Relaxed structures: P63/mmc LaSeF(0001) on Cmcm CaSO4(100)

6 cells of LaSeF(0001) on 2 of CaSO4(100), with [01-10] along [001]; the film is strained by −2.0% and −4.3% in the plane and +2.3% along its normal. The learned potential PET-MAD placed the film on the substrate, for up to three pairs of terminations. DFT then relaxed up to 6 Å on each side of the interface, with the rest of the substrate held and the rest of the film rigid, and the same atoms of each slab alone.

The interface (24 Ca, 30 F, 30 La, 96 O, 24 S and 30 Se atoms), relaxed in r2SCAN+rVV10:
234
Lattice="0 6.9712 0 -12.3604 0 0 0 0 57.6" pbc="T T F"
O -6.234 1.747 7.232
O -0.053 1.747 7.232
O -12.307 5.233 7.235
O -6.127 5.233 7.235
O -10.506 0.574 8.241
O -4.326 0.574 8.241
O -10.507 2.918 8.244
O -4.327 2.918 8.244
O -8.032 4.059 8.244
O -1.852 4.059 8.244
O -8.034 6.402 8.248
O -1.854 6.402 8.248
S -11.426 1.746 8.302
S -5.246 1.746 8.302
S -7.114 5.231 8.305
S -0.934 5.231 8.305
Ca -8.295 1.745 8.479
Ca -2.115 1.745 8.479
Ca -10.25 5.231 8.479
Ca -4.07 5.231 8.479
O -12.174 1.744 9.594
O -5.994 1.744 9.594
O -6.365 5.231 9.596
O -0.184 5.231 9.596
O -9.213 1.741 10.686
O -3.033 1.741 10.686
O -9.326 5.231 10.687
O -3.146 5.231 10.687
O -7.449 0.56 11.868
O -1.269 0.56 11.868
Ca -11.444 1.743 11.86
S -8.335 1.743 11.877
Ca -5.264 1.743 11.86
S -2.154 1.743 11.877
O -7.45 2.926 11.867
O -1.27 2.926 11.867
O -11.09 4.045 11.865
O -4.91 4.045 11.865
S -10.206 5.229 11.877
Ca -7.099 5.229 11.862
S -4.026 5.229 11.877
Ca -0.918 5.229 11.862
O -11.091 6.411 11.87
O -4.911 6.411 11.87
O -9.204 1.743 13.069
O -3.023 1.743 13.069
O -9.337 5.228 13.069
O -3.157 5.228 13.069
O -12.294 1.743 14.165
O -6.114 1.743 14.165
O -6.247 5.228 14.165
O -0.067 5.228 14.165
O -10.536 0.563 15.354
O -4.356 0.563 15.354
S -11.42 1.743 15.354
Ca -8.347 1.743 15.354
S -5.24 1.743 15.354
Ca -2.167 1.743 15.354
O -10.536 2.922 15.354
O -4.356 2.922 15.354
O -8.004 4.049 15.354
O -1.824 4.049 15.354
Ca -10.194 5.228 15.354
S -7.12 5.228 15.354
Ca -4.013 5.228 15.354
S -0.94 5.228 15.354
O -8.004 6.408 15.354
O -1.824 6.408 15.354
O -12.294 1.743 16.542
O -6.114 1.743 16.542
O -6.247 5.228 16.542
O -0.067 5.228 16.542
O -9.204 1.743 17.638
O -3.023 1.743 17.638
O -9.337 5.228 17.638
O -3.157 5.228 17.638
O -7.446 0.563 18.826
O -1.266 0.563 18.826
Ca -11.437 1.743 18.826
S -8.33 1.743 18.826
Ca -5.257 1.743 18.826
S -2.15 1.743 18.826
O -7.446 2.922 18.826
O -1.266 2.922 18.826
O -11.094 4.049 18.826
O -4.914 4.049 18.826
S -10.21 5.228 18.826
Ca -7.103 5.228 18.826
S -4.03 5.228 18.826
Ca -0.923 5.228 18.826
O -11.094 6.408 18.826
O -4.914 6.408 18.826
O -9.204 1.743 20.015
O -3.023 1.743 20.015
O -9.337 5.228 20.015
O -3.157 5.228 20.015
O -12.294 1.743 21.11
O -6.114 1.743 21.11
O -6.247 5.228 21.11
O -0.067 5.228 21.11
O -10.505 0.555 22.283
O -4.363 0.565 22.303
S -11.418 1.72 22.298
S -5.248 1.747 22.31
Ca -2.176 1.746 22.308
Ca -8.35 1.754 22.326
O -10.54 2.913 22.339
O -4.368 2.935 22.313
O -8.005 4.056 22.328
O -1.817 4.052 22.335
Ca -10.21 5.22 22.328
S -7.12 5.24 22.294
Ca -3.991 5.24 22.314
S -0.929 5.236 22.319
O -8.015 6.418 22.312
O -1.82 6.416 22.306
O -12.298 1.671 23.478
O -6.133 1.746 23.5
O -0.048 5.248 23.509
O -6.23 5.262 23.476
O -3.082 1.696 24.539
O -9.456 5.229 24.643
O -3.241 5.373 24.607
O -9.145 1.816 24.715
O -1.241 2.939 25.491
Ca -7.17 5.401 25.6
Ca -11.425 1.718 25.721
S -2.151 1.799 25.693
O -5.042 4.195 25.742
O -1.326 0.582 25.797
Ca -5.217 1.874 25.811
S -4.112 5.346 25.803
S -8.319 1.888 25.944
O -7.416 3.074 25.913
Ca -0.99 5.231 25.893
O -4.992 6.537 25.865
O -7.413 0.714 26.009
S -10.171 5.227 25.956
O -11.068 6.399 26.045
O -11.067 4.048 26.082
O -3.006 1.986 26.889
O -9.135 5.217 27.003
O -3.249 5.253 26.988
O -9.185 1.97 27.126
F -12.049 1.79 27.743
F -1.094 4.2 27.885
F -5.454 2.607 27.969
La -3.299 3.44 29.015
La -7.477 3.217 29.119
La -11.684 3.403 29.256
Se -5.463 4.664 30.625
Se -9.476 4.648 30.701
Se -7.527 1.098 30.815
Se -3.357 1.22 30.796
Se -11.624 1.151 30.935
Se -1.365 4.686 30.887
F -1.345 0.008 32.948
La -9.574 2.325 32.911
La -5.433 2.33 32.858
La -1.336 2.355 32.92
F -11.607 3.547 32.899
F -7.49 3.506 32.876
F -3.425 3.546 32.923
La -7.506 5.828 32.949
La -3.389 5.87 32.923
F -9.552 6.94 32.91
F -5.457 6.957 32.86
La -11.641 5.869 32.967
Se -11.63 1.18 35.02
Se -7.51 1.18 35.02
Se -3.39 1.18 35.02
Se -9.57 4.666 35.02
Se -5.45 4.666 35.02
Se -1.33 4.666 35.02
La -9.57 0.002 37.115
La -5.45 0.002 37.115
La -1.33 0.002 37.115
F -9.57 2.342 37.114
F -5.45 2.342 37.114
F -1.33 2.342 37.114
La -11.63 3.488 37.115
La -7.51 3.488 37.115
La -3.39 3.488 37.115
F -11.63 5.827 37.114
F -7.51 5.827 37.114
F -3.39 5.827 37.114
Se -11.631 1.18 39.209
Se -7.511 1.18 39.209
Se -3.39 1.18 39.209
Se -9.571 4.666 39.209
Se -5.45 4.666 39.209
Se -1.33 4.666 39.209
F -9.57 0.018 41.304
F -5.449 0.018 41.304
F -1.329 0.018 41.304
La -9.571 2.357 41.304
La -5.45 2.357 41.304
La -1.33 2.357 41.304
F -11.63 3.503 41.304
F -7.51 3.503 41.304
F -3.389 3.503 41.304
La -11.631 5.842 41.304
La -7.511 5.842 41.304
La -3.39 5.842 41.304
Se -11.63 1.18 43.399
Se -7.51 1.18 43.399
Se -3.39 1.18 43.399
Se -9.57 4.666 43.399
Se -5.45 4.666 43.399
Se -1.33 4.666 43.399
F -9.566 2.321 45.483
F -5.446 2.321 45.483
F -1.325 2.321 45.483
La -11.626 3.494 45.52
La -7.506 3.494 45.52
La -3.386 3.494 45.52
F -11.627 5.84 45.498
F -7.507 5.84 45.498
F -3.386 5.84 45.498
La -9.566 6.959 45.489
La -5.446 6.959 45.489
La -1.326 6.959 45.489
Se -11.627 1.16 47.621
Se -7.507 1.16 47.621
Se -3.386 1.16 47.621
Se -9.573 4.698 47.575
Se -5.453 4.698 47.575
Se -1.333 4.698 47.575
La -9.569 2.537 49.264
La -5.449 2.537 49.264
La -1.329 2.537 49.264
F -11.628 2.838 50.42
F -7.508 2.838 50.42
F -3.387 2.838 50.42

The strained slab of P63/mmc LaSeF(0001) alone (30 F, 30 La and 30 Se atoms), relaxed in r2SCAN+rVV10:
90
Lattice="0 6.9712 0 -12.3604 0 0 0 0 35.84" pbc="T T F"
F -9.837 3.091 6.675
F -5.716 3.086 6.676
F -1.597 3.084 6.677
La -11.897 3.341 7.858
La -7.777 3.342 7.858
La -3.657 3.34 7.858
Se -11.899 1.161 9.543
Se -7.779 1.161 9.543
Se -3.659 1.161 9.544
Se -9.838 4.701 9.501
Se -5.718 4.701 9.501
Se -1.598 4.701 9.5
F -9.839 0.021 11.632
F -5.719 0.021 11.632
F -1.598 0.021 11.632
La -9.838 2.361 11.627
La -5.718 2.361 11.627
La -1.598 2.361 11.626
F -11.899 3.539 11.625
F -7.778 3.539 11.625
F -3.658 3.539 11.625
La -11.899 5.869 11.658
La -7.779 5.869 11.658
La -3.659 5.869 11.659
Se -11.899 1.202 13.733
Se -7.779 1.202 13.733
Se -3.659 1.202 13.733
Se -9.839 4.687 13.733
Se -5.719 4.687 13.733
Se -1.599 4.687 13.733
La -9.839 0.024 15.829
La -5.719 0.024 15.829
La -1.599 0.024 15.829
F -9.839 2.364 15.828
F -5.719 2.364 15.828
F -1.599 2.364 15.828
La -11.899 3.51 15.829
La -7.779 3.51 15.829
La -3.659 3.51 15.829
F -11.899 5.849 15.828
F -7.779 5.849 15.828
F -3.659 5.849 15.828
Se -11.9 1.202 17.923
Se -7.779 1.202 17.923
Se -3.659 1.202 17.923
Se -9.84 4.688 17.923
Se -5.72 4.688 17.923
Se -1.599 4.688 17.923
F -9.839 0.039 20.018
F -5.718 0.039 20.018
F -1.598 0.039 20.018
La -9.84 2.378 20.018
La -5.719 2.378 20.018
La -1.599 2.378 20.018
F -11.899 3.525 20.018
F -7.779 3.525 20.018
F -3.658 3.525 20.018
La -11.9 5.864 20.018
La -7.779 5.864 20.018
La -3.659 5.864 20.018
Se -11.899 1.202 22.112
Se -7.779 1.202 22.112
Se -3.659 1.202 22.112
Se -9.839 4.687 22.112
Se -5.719 4.687 22.112
Se -1.599 4.687 22.112
La -9.835 0.01 24.203
La -5.715 0.01 24.203
La -1.595 0.01 24.203
F -9.835 2.342 24.197
F -5.715 2.342 24.197
F -1.595 2.342 24.197
La -11.895 3.516 24.233
La -7.775 3.516 24.233
La -3.655 3.516 24.233
F -11.896 5.861 24.212
F -7.776 5.861 24.212
F -3.655 5.861 24.212
Se -11.896 1.182 26.334
Se -7.776 1.182 26.334
Se -3.655 1.182 26.334
Se -9.842 4.719 26.289
Se -5.722 4.719 26.289
Se -1.602 4.719 26.289
La -9.838 2.559 27.978
La -5.718 2.559 27.978
La -1.598 2.559 27.978
F -11.897 2.86 29.134
F -7.777 2.86 29.134
F -3.656 2.86 29.134

The strained slab of P63/mmc LaSeF(0001) alone (30 F, 30 La and 30 Se atoms), relaxed in r2SCAN+rVV10:
90
Lattice="0 6.9712 0 -12.3604 0 0 0 0 33.6" pbc="T T F"
Se -11.568 5.75 6.51
Se -7.449 5.75 6.51
Se -3.328 5.75 6.51
F -11.569 1.583 7.811
F -7.449 1.583 7.811
F -3.329 1.582 7.811
La -9.509 0.074 8.13
La -5.389 0.074 8.13
La -1.268 0.074 8.129
F -9.509 4.72 8.53
F -5.388 4.72 8.53
F -1.268 4.72 8.53
La -11.569 3.74 8.656
La -7.449 3.74 8.656
La -3.328 3.74 8.656
Se -9.509 2.394 10.5
Se -5.388 2.394 10.5
Se -1.268 2.394 10.5
Se -11.569 6.08 10.518
Se -7.448 6.08 10.518
Se -3.328 6.08 10.518
F -9.508 0.179 12.615
F -5.388 0.179 12.615
F -1.268 0.179 12.615
La -11.569 1.325 12.616
La -7.448 1.325 12.616
La -3.328 1.325 12.616
F -11.568 3.665 12.615
F -7.448 3.665 12.615
F -3.328 3.665 12.615
La -9.508 4.811 12.616
La -5.388 4.811 12.616
La -1.268 4.811 12.616
Se -9.509 2.503 14.71
Se -5.389 2.503 14.71
Se -1.269 2.503 14.71
Se -11.569 5.989 14.71
Se -7.449 5.989 14.71
Se -3.329 5.989 14.71
La -9.509 0.194 16.805
La -5.389 0.194 16.805
La -1.268 0.194 16.805
F -11.568 1.34 16.805
F -7.448 1.34 16.805
F -3.328 1.34 16.805
La -11.569 3.679 16.805
La -7.449 3.679 16.805
La -3.329 3.679 16.805
F -9.508 4.826 16.805
F -5.388 4.826 16.805
F -1.268 4.826 16.805
Se -9.509 2.503 18.899
Se -5.388 2.503 18.899
Se -1.268 2.503 18.899
Se -11.569 5.989 18.899
Se -7.449 5.989 18.899
Se -3.328 5.989 18.899
F -9.508 0.179 20.994
F -5.388 0.179 20.994
F -1.268 0.179 20.994
La -11.569 1.325 20.995
La -7.448 1.325 20.995
La -3.328 1.325 20.995
F -11.568 3.665 20.994
F -7.448 3.665 20.994
F -3.328 3.665 20.994
La -9.508 4.811 20.995
La -5.388 4.811 20.995
La -1.268 4.811 20.995
Se -9.512 2.601 23.085
Se -5.392 2.601 23.085
Se -1.272 2.601 23.085
Se -11.571 5.885 23.099
Se -7.451 5.885 23.099
Se -3.33 5.885 23.099
La -9.51 0.257 24.927
La -5.389 0.257 24.927
La -1.269 0.257 24.927
F -11.57 1.236 25.052
F -7.449 1.236 25.052
F -3.329 1.236 25.052
La -11.572 3.569 25.492
La -7.452 3.569 25.492
La -3.332 3.569 25.492
F -9.509 5.089 25.811
F -5.389 5.089 25.811
F -1.269 5.089 25.811
Se -9.514 2.273 27.081
Se -5.393 2.273 27.081
Se -1.273 2.273 27.081
